Relaxed structures: P63/mmc CaIn2P2(10-10) on Pm-3m SrTiO3(110)

1 cell of CaIn2P2(10-10) on 3 of SrTiO3(110), with [1-210] along [001]; the film is strained by −3.3% and −5.0% in the plane and +2.6% along its normal. The learned potential PET-MAD placed the film on the substrate, for up to three pairs of terminations. DFT then relaxed up to 6 Å on each side of the interface, with the rest of the substrate held and the rest of the film rigid, and the same atoms of each slab alone.

The interface (14 Ca, 28 In, 63 O, 28 P, 21 Sr and 21 Ti atoms), relaxed in r2SCAN+rVV10:
175
Lattice="3.902 0 0 0 16.5547 0 0 0 60.48" pbc="T T F"
O 1.954 4.438 6.955
O 1.954 9.956 6.955
O 1.954 15.475 6.955
O 0.002 2.602 7.861
O 0.002 8.12 7.861
O 0.002 13.638 7.861
Sr 0.001 0.075 8.037
Ti 1.952 3.034 7.984
Sr 0.001 5.593 8.037
Ti 1.952 8.552 7.984
Sr 0.001 11.111 8.037
Ti 1.952 14.07 7.984
O 1.952 1.203 9.274
O 1.952 6.721 9.274
O 1.952 12.239 9.274
O 1.95 3.964 9.534
O 1.95 9.482 9.534
O 1.95 15.001 9.534
Ti 1.953 0.065 10.761
Sr 0.001 2.793 10.807
O 0 5.502 10.769
Ti 1.953 5.583 10.761
Sr 0.001 8.312 10.807
O 0 11.02 10.769
Ti 1.953 11.102 10.761
Sr 0.001 13.83 10.807
O 0 16.538 10.769
O 1.951 1.38 12.154
O 1.951 4.139 12.154
O 1.951 6.898 12.154
O 1.951 9.657 12.154
O 1.951 12.416 12.154
O 1.951 15.175 12.154
Sr 0 0 13.534
O 0 2.759 13.534
Ti 1.951 2.759 13.534
Sr 0 5.518 13.534
O 0 8.277 13.534
Ti 1.951 8.277 13.534
Sr 0 11.037 13.534
O 0 13.796 13.534
Ti 1.951 13.796 13.534
O 1.951 1.38 14.913
O 1.951 4.139 14.913
O 1.951 6.898 14.913
O 1.951 9.657 14.913
O 1.951 12.416 14.913
O 1.951 15.175 14.913
O 0 0 16.293
Ti 1.951 0 16.293
Sr 0 2.759 16.293
O 0 5.518 16.293
Ti 1.951 5.518 16.293
Sr 0 8.277 16.293
O 0 11.037 16.293
Ti 1.951 11.037 16.293
Sr 0 13.796 16.293
O 1.951 1.38 17.672
O 1.951 4.139 17.672
O 1.951 6.898 17.672
O 1.951 9.657 17.672
O 1.951 12.416 17.672
O 1.951 15.175 17.672
Sr 0 0 19.052
O 0 2.759 19.052
Ti 1.951 2.759 19.052
Sr 0 5.518 19.052
O 0 8.277 19.052
Ti 1.951 8.277 19.052
Sr 0 11.037 19.052
O 0 13.796 19.052
Ti 1.951 13.796 19.052
O 1.952 4.192 20.404
O 1.951 9.687 20.398
O 1.951 15.2 20.394
O 1.951 1.427 20.536
O 1.951 6.941 20.546
O 1.951 12.441 20.514
Sr 0 13.819 21.708
Ti 1.951 0.044 21.831
Sr 0 2.75 21.794
Ti 1.951 5.526 21.839
Sr 0 8.234 21.768
O 0 10.973 21.826
Ti 1.951 11.039 21.77
O 0 16.505 21.839
O 0 5.491 21.884
O 1.952 3.891 23.048
O 1.951 14.932 23.026
O 1.95 9.42 23.067
O 1.952 1.08 23.413
O 1.952 6.69 23.435
O 1.952 12.142 23.365
Ti 1.95 13.834 24.427
Sr 0.001 10.996 24.458
O 0.001 13.568 24.531
Ti 1.952 2.925 24.595
Sr 0.001 5.499 24.613
Ti 1.951 8.425 24.553
Sr 0.001 16.476 24.583
O 0.001 2.51 24.7
O 0.001 8.101 24.722
O 1.952 4.319 25.642
O 1.952 9.888 25.684
O 1.953 15.174 25.705
In 1.954 11.129 27.52
In 1.955 14.022 27.556
P 0.003 10.012 28.659
P 0.005 15.183 28.659
Ca 1.956 0.337 29.974
Ca 1.954 8.33 29.975
In 0.002 11.26 30.968
In 0.006 13.976 30.989
P 0.005 1.934 31.066
P 0.003 6.737 31.073
P 1.953 10.186 32.242
In 1.956 2.988 32.261
In 1.953 5.689 32.271
P 1.957 15.055 32.252
Ca 0.006 0.249 33.412
Ca 0.002 8.438 33.408
In 1.947 11.287 34.605
In 1.964 13.955 34.611
P 1.956 1.876 34.667
P 1.954 6.81 34.672
P 3.9 10.152 35.836
P 0.011 15.088 35.841
In 0.004 3.01 35.899
In 0.004 5.678 35.903
Ca 1.958 0.203 37.045
Ca 1.952 8.483 37.045
In 3.898 11.287 38.19
In 0.013 13.955 38.196
P 0.005 1.876 38.251
P 0.003 6.81 38.256
P 1.949 10.152 39.421
P 1.962 15.088 39.426
In 1.956 3.01 39.483
In 1.955 5.678 39.487
Ca 0.007 0.203 40.629
Ca 0.001 8.483 40.63
P 1.956 1.876 41.836
P 1.954 6.81 41.841
In 1.947 11.287 41.774
In 1.964 13.955 41.78
P 3.9 10.152 43.005
P 0.011 15.088 43.01
In 0.004 3.01 43.068
In 0.004 5.678 43.072
Ca 1.958 0.203 44.214
Ca 1.952 8.483 44.215
P 0.005 1.876 45.42
P 0.003 6.81 45.425
In 3.898 11.287 45.359
In 0.013 13.955 45.365
P 1.949 10.152 46.59
P 1.962 15.088 46.595
In 1.956 3.01 46.652
In 1.955 5.678 46.656
Ca 0.007 0.157 47.846
Ca 3.901 8.529 47.844
P 1.955 1.924 49.038
P 1.952 6.77 49.043
In 1.948 11.294 48.972
In 1.958 13.957 48.982
P 3.9 10.218 50.164
P 0.006 15.026 50.173
In 0.004 2.984 50.316
In 0.002 5.721 50.328
Ca 1.957 0.002 51.269
Ca 1.95 8.691 51.272
P 0.003 1.642 52.687
P 0 7.068 52.702
In 1.954 2.977 53.487
In 1.951 5.74 53.524

The strained slab of P63/mmc CaIn2P2(10-10) alone (14 Ca, 28 In and 28 P atoms), relaxed in r2SCAN+rVV10:
70
Lattice="3.902 0 0 0 16.5547 0 0 0 40.32" pbc="T T F"
In 1.957 14.003 7.415
In 1.955 11.298 7.522
P 0.004 9.854 8.065
P 0.006 15.401 8.071
Ca 1.958 0.436 9.529
Ca 1.955 8.26 9.53
In 0.003 11.247 10.438
In 0.008 14.005 10.422
P 0.007 1.968 10.624
P 0.004 6.728 10.626
P 1.954 10.205 11.732
P 1.959 15.039 11.73
In 1.958 3.011 11.826
In 1.955 5.684 11.828
Ca 0.008 0.258 12.941
Ca 0.003 8.433 12.945
In 1.948 11.291 14.133
In 1.966 13.959 14.139
P 1.958 1.88 14.194
P 1.956 6.814 14.199
In 0.006 3.014 15.426
In 0.006 5.682 15.43
P 0 10.156 15.364
P 0.013 15.091 15.369
Ca 1.96 0.207 16.573
Ca 1.954 8.486 16.573
In 3.899 11.291 17.717
In 0.015 13.959 17.724
P 0.007 1.88 17.779
P 0.005 6.814 17.784
P 1.951 10.156 18.948
In 1.957 3.014 19.011
In 1.957 5.682 19.015
P 1.964 15.091 18.953
Ca 0.009 0.207 20.157
Ca 0.003 8.486 20.158
In 1.948 11.291 21.302
In 1.966 13.959 21.308
P 1.958 1.88 21.364
P 1.956 6.814 21.369
P 0 10.156 22.533
P 0.013 15.091 22.538
In 0.006 3.014 22.595
In 0.006 5.682 22.599
Ca 1.96 0.207 23.742
Ca 1.954 8.486 23.742
P 0.007 1.88 24.948
In 3.899 11.291 24.886
In 0.015 13.959 24.892
P 0.005 6.814 24.953
P 1.951 10.156 26.117
P 1.964 15.091 26.122
In 1.957 3.014 26.18
In 1.957 5.682 26.184
Ca 0.008 0.161 27.374
Ca 0.001 8.533 27.372
In 1.95 11.298 28.5
In 1.96 13.961 28.509
P 1.957 1.928 28.565
P 1.953 6.773 28.57
P 0 10.222 29.692
P 0.008 15.03 29.7
In 0.005 2.988 29.843
In 0.004 5.725 29.856
Ca 1.959 0.006 30.797
Ca 1.952 8.694 30.8
P 0.005 1.646 32.214
P 0.002 7.071 32.23
In 1.956 2.981 33.015
In 1.953 5.743 33.051
